Relaxed structures: Ge/Si0.6875Ge0.1875Sn0.125 on Si0.1875Ge0.8125(001)

Each layer is strained to the substrate's lattice, and an alloy is one quasirandom cell.

Bulk Si0.6875Ge0.1875Sn0.125, strained in its (001) plane (6 Ge, 22 Si and 4 Sn atoms), relaxed in r2SCAN+rVV10:
32
Lattice="7.9323 0 0 0 7.9323 0 0 0 11.1997" pbc="T T T"
Si 4.095 3.96 0.618
Si 7.804 3.979 0.596
Si 3.993 0.003 0.74
Ge 7.908 7.907 0.715
Sn 1.952 3.972 2.04
Si 5.983 3.976 2.046
Si 1.989 7.909 2.095
Si 5.942 7.918 2.09
Si 6.072 1.979 3.345
Si 5.946 5.949 3.418
Si 1.838 1.87 3.476
Si 1.995 6.038 3.548
Sn 3.996 2.054 4.789
Si 4.012 5.893 4.786
Si 7.874 1.941 4.878
Ge 7.891 5.984 4.884
Si 7.837 3.939 6.183
Si 7.871 0.022 6.327
Si 4.076 4.094 6.253
Sn 4.006 7.829 6.411
Sn 1.977 3.985 7.671
Ge 5.972 3.989 7.716
Ge 1.844 7.924 7.803
Si 6.079 7.928 7.836
Si 5.966 1.965 9.123
Si 5.989 5.98 9.142
Ge 1.975 1.934 9.25
Ge 1.954 6.005 9.272
Si 4.033 1.948 10.533
Si 7.873 1.99 10.537
Si 7.872 5.937 10.537
Si 4.033 5.983 10.537

A superlattice of the two layers (56 Ge, 34 Si and 6 Sn atoms), relaxed in r2SCAN:
96
Lattice="7.9323 0 0 0 7.9323 0 0 0 33.8437" pbc="T T T"
Ge 0.005 3.944 0.604
Ge 7.898 0.028 0.655
Ge 3.956 4.096 0.714
Ge 3.996 7.821 0.761
Ge 1.955 3.99 2.095
Ge 5.972 3.989 2.083
Ge 1.957 7.915 2.094
Ge 5.973 7.913 2.152
Ge 1.985 1.986 3.501
Ge 5.943 2 3.516
Ge 1.942 5.952 3.543
Ge 5.985 5.934 3.56
Ge 0.001 1.99 4.935
Ge 3.961 1.989 4.942
Ge 3.96 5.944 4.934
Ge 0.002 5.946 5.003
Ge 7.929 0.017 6.384
Ge 0 3.952 6.39
Ge 3.96 3.968 6.373
Ge 3.964 7.931 6.365
Ge 1.983 0.003 7.801
Ge 5.944 0.003 7.802
Ge 1.983 3.96 7.802
Ge 5.944 3.96 7.803
Ge 1.981 1.984 9.225
Ge 5.946 1.981 9.232
Ge 1.978 5.943 9.219
Ge 5.95 5.947 9.226
Ge 3.959 1.982 10.642
Ge 3.959 5.94 10.643
Ge 0.002 1.983 10.657
Ge 0.003 5.94 10.656
Ge 3.966 3.956 12.07
Ge 7.93 3.961 12.097
Ge 0.014 7.926 12.077
Ge 3.948 7.931 12.052
Ge 1.998 3.954 13.51
Ge 5.933 3.955 13.515
Ge 1.995 7.929 13.517
Ge 5.934 7.93 13.451
Ge 5.938 1.941 14.91
Ge 2.011 5.937 14.933
Ge 5.919 5.977 14.89
Ge 1.996 1.98 14.952
Ge 7.914 1.966 16.339
Ge 7.913 5.947 16.273
Ge 3.987 1.954 16.387
Ge 3.986 5.961 16.396
Si 7.816 3.99 17.613
Si 4.083 3.951 17.725
Ge 0.014 7.885 17.762
Si 3.96 7.93 17.817
Sn 1.93 3.974 19.11
Si 6.005 3.978 19.086
Si 5.952 7.908 19.113
Si 1.986 7.899 19.181
Si 6.088 1.971 20.376
Si 1.828 1.87 20.542
Si 5.954 5.949 20.463
Si 1.993 6.032 20.625
Sn 4.007 2.053 21.825
Si 4.022 5.892 21.841
Si 7.868 1.937 21.936
Ge 7.887 5.986 21.947
Si 7.833 3.937 23.236
Si 4.083 4.089 23.3
Si 7.868 0.022 23.385
Sn 4.012 7.835 23.464
Sn 1.98 3.984 24.716
Ge 5.973 3.989 24.766
Ge 1.843 7.928 24.857
Si 6.084 7.931 24.895
Si 5.972 1.972 26.176
Si 5.993 5.977 26.19
Ge 1.971 1.939 26.306
Ge 1.951 6.004 26.323
Si 4.039 1.951 27.573
Si 7.869 2.005 27.603
Si 7.868 5.932 27.598
Si 4.039 5.989 27.575
Si 4.101 3.966 28.843
Si 7.805 3.987 28.887
Si 4.005 0.008 28.975
Ge 7.897 7.912 28.963
Sn 1.991 3.983 30.293
Si 5.95 3.987 30.31
Si 1.997 7.916 30.302
Si 5.936 7.927 30.356
Si 6.044 1.996 31.616
Si 1.874 1.86 31.692
Si 5.915 5.954 31.692
Si 2.023 6.071 31.769
Sn 3.978 1.973 33.106
Si 7.908 1.962 33.058
Si 3.984 5.981 33.1
Ge 7.918 5.976 33.062
